Relaxed structures from a DFT study of the aqueous cleavage of the B-O bond of B(OH)F-OSi(OH)3 (a cluster model of borosilicate glass) by acid hydrolysis with H3O⁺; 3 further explicit waters

They can include metastable forms and fragments. Learned potentials proposed many of the starting structures.

The reactants' complex (1 B, 1 F, 13 H, 9 O and 1 Si atoms, charge +1, singlet), relaxed in B3LYP-D4 in a continuum of water:
25
pbc="F F F"
O 0.148 -1.634 -1.749
Si 0.479 -2.012 -0.182
O 1.972 -1.613 0.287
O 0.373 -3.608 0.12
O -0.627 -1.129 0.643
B -1.982 -1.007 0.687
O -2.625 0.018 1.273
F -2.745 -1.974 0.118
O 2.677 0.992 -0.123
O 0.323 2.136 -0.307
O -0.851 1.947 2.029
O -0.955 0.87 -2.088
H 0.693 -2.001 -2.463
H 2.276 -0.681 0.159
H -0.437 -4.084 -0.119
H -2.015 0.717 1.617
H 3.206 1.105 -0.931
H 1.238 1.71 -0.24
H -1.907 0.811 -1.909
H -0.235 1.61 -1.013
H -0.123 2.064 0.598
H -1.233 2.786 2.335
H -0.246 1.665 2.735
H 3.217 1.373 0.591
H -0.622 -0.058 -2.068

The products' complex (1 B, 1 F, 13 H, 9 O and 1 Si atoms, charge +1, singlet), relaxed in B3LYP-D4 in a continuum of water:
25
pbc="F F F"
O -0.08 -0.588 -3.377
Si -0.264 0.078 -1.906
O 0.992 -0.063 -0.879
O -1.522 -0.715 -1.204
O -0.46 1.702 -1.97
B 0.537 2.776 1.253
O 0.943 1.484 1.386
F 0.588 3.529 2.378
O 1.467 -2.503 0.247
O 0.084 3.388 0.137
O -0.628 -0.314 2.846
O -0.988 -2.029 1.043
H 0.524 -0.19 -4.024
H 1.255 -0.954 -0.538
H -2.307 -0.964 -1.718
H 0.982 0.954 0.553
H 1.622 -3.272 -0.327
H 2.16 -2.54 0.928
H -1.092 2.101 -2.589
H -0.046 2.806 -0.647
H -0.882 -1.311 1.803
H -0.08 0.392 2.432
H -1.444 0.124 3.137
H -1.307 -1.55 0.221
H -0.055 -2.34 0.815

An intermediate (1 B, 1 F, 13 H, 9 O and 1 Si atoms, charge +1, singlet), relaxed in B3LYP-D4 in a continuum of water:
25
pbc="F F F"
O -1.055 -1.459 1.544
Si -0.018 -0.235 1.891
O 1.445 -0.707 1.306
O -0.026 -0.076 3.516
O -0.361 1.159 1.185
B -0.811 1.864 0.044
O -1.554 1.038 -0.881
F -1.51 3.034 0.369
O -0.174 -0.73 -2.104
O 2.025 0.332 -1.13
O 0.508 2.404 -0.663
O -0.604 -2.857 -0.786
H -1.963 -1.437 1.884
H 1.857 -1.518 1.641
H 0.427 0.681 3.918
H -2.077 1.562 -1.507
H 0.757 -0.432 -1.872
H -0.781 -0.03 -1.651
H -0.346 -1.629 -1.614
H 2.932 0.373 -1.471
H 2.053 -0.102 -0.242
H 0.341 2.918 -1.473
H 1.169 1.671 -0.899
H -1.383 -3.347 -1.093
H -0.852 -2.477 0.09

An intermediate (1 B, 1 F, 13 H, 9 O and 1 Si atoms, charge +1, singlet), relaxed in B3LYP-D4 in a continuum of water:
25
pbc="F F F"
O -1.223 -2.195 -0.651
Si -1.089 -0.686 -1.246
O -2.157 -0.498 -2.46
O 0.406 -0.385 -1.895
O -1.267 0.427 -0.092
B -0.698 0.967 1.08
O -0.027 2.278 0.726
F -1.637 1.209 2.079
O 1.131 2.289 -1.477
O -0.528 -2.325 2.043
O 0.382 0.1 1.702
O 2.385 -0.288 0.182
H -0.985 -2.348 0.293
H -3.062 -0.83 -2.353
H 0.69 -0.882 -2.679
H 0.519 2.682 1.423
H 0.481 2.323 -0.209
H 0.723 2.912 -2.1
H 0.945 1.391 -1.832
H 0.123 -2.991 2.318
H -1.275 -2.421 2.658
H 1.239 -0.019 1.134
H 0.056 -0.826 1.948
H 1.916 -0.375 -0.675
H 2.952 0.494 0.084

An intermediate (1 B, 1 F, 13 H, 9 O and 1 Si atoms, charge +1, singlet), relaxed in B3LYP-D4 in a continuum of water:
25
pbc="F F F"
O -1.279 1.084 -1.212
Si -1.787 0.694 0.299
O -2.871 -0.5 0.161
O -2.4 1.933 1.147
O -0.4 0.132 1.033
B 0.806 1.053 1.536
O 1.938 0.811 0.663
F 1.05 0.605 2.843
O 1.24 0.424 -1.737
O 0.336 2.395 1.489
O 0.303 -2.197 0.73
O 1.132 -2.178 -1.885
H -1.884 1.469 -1.866
H -3.379 -0.797 0.932
H -1.708 2.545 1.468
H 2.484 0.068 0.962
H 1.227 -0.583 -1.865
H 0.281 0.713 -1.7
H 1.603 0.594 -0.772
H 0.791 2.928 0.822
H -0.119 -0.919 0.91
H -0.417 -2.832 0.874
H 0.579 -2.299 -0.216
H 1.973 -2.626 -2.076
H 0.501 -2.518 -2.541

An intermediate (1 B, 1 F, 13 H, 9 O and 1 Si atoms, charge +1, singlet), relaxed in B3LYP-D4 in a continuum of water:
25
pbc="F F F"
O -1.767 -0.303 2.849
Si -0.452 -0.605 1.949
O 0.81 0.233 2.503
O -0.263 -2.212 1.827
O -0.704 -0.213 0.323
B -0.832 1.204 -0.324
O 0.46 1.495 -1.018
F -0.957 2.07 0.766
O 2.474 1.336 0.657
O -1.851 1.221 -1.284
O 0.87 -0.146 -2.897
O -0.685 -1.99 -1.475
H -1.905 0.584 3.217
H 1.486 0.6 1.881
H -0.193 -2.762 2.622
H 0.645 0.87 -1.831
H 3.209 0.782 0.346
H 2.875 2.181 0.92
H -0.287 -2.832 -1.197
H 1.27 1.478 -0.416
H -2.715 0.988 -0.916
H 0.471 0.122 -3.741
H 0.332 -0.905 -2.579
H -0.72 -0.981 -0.382
H -1.573 -2.213 -1.801
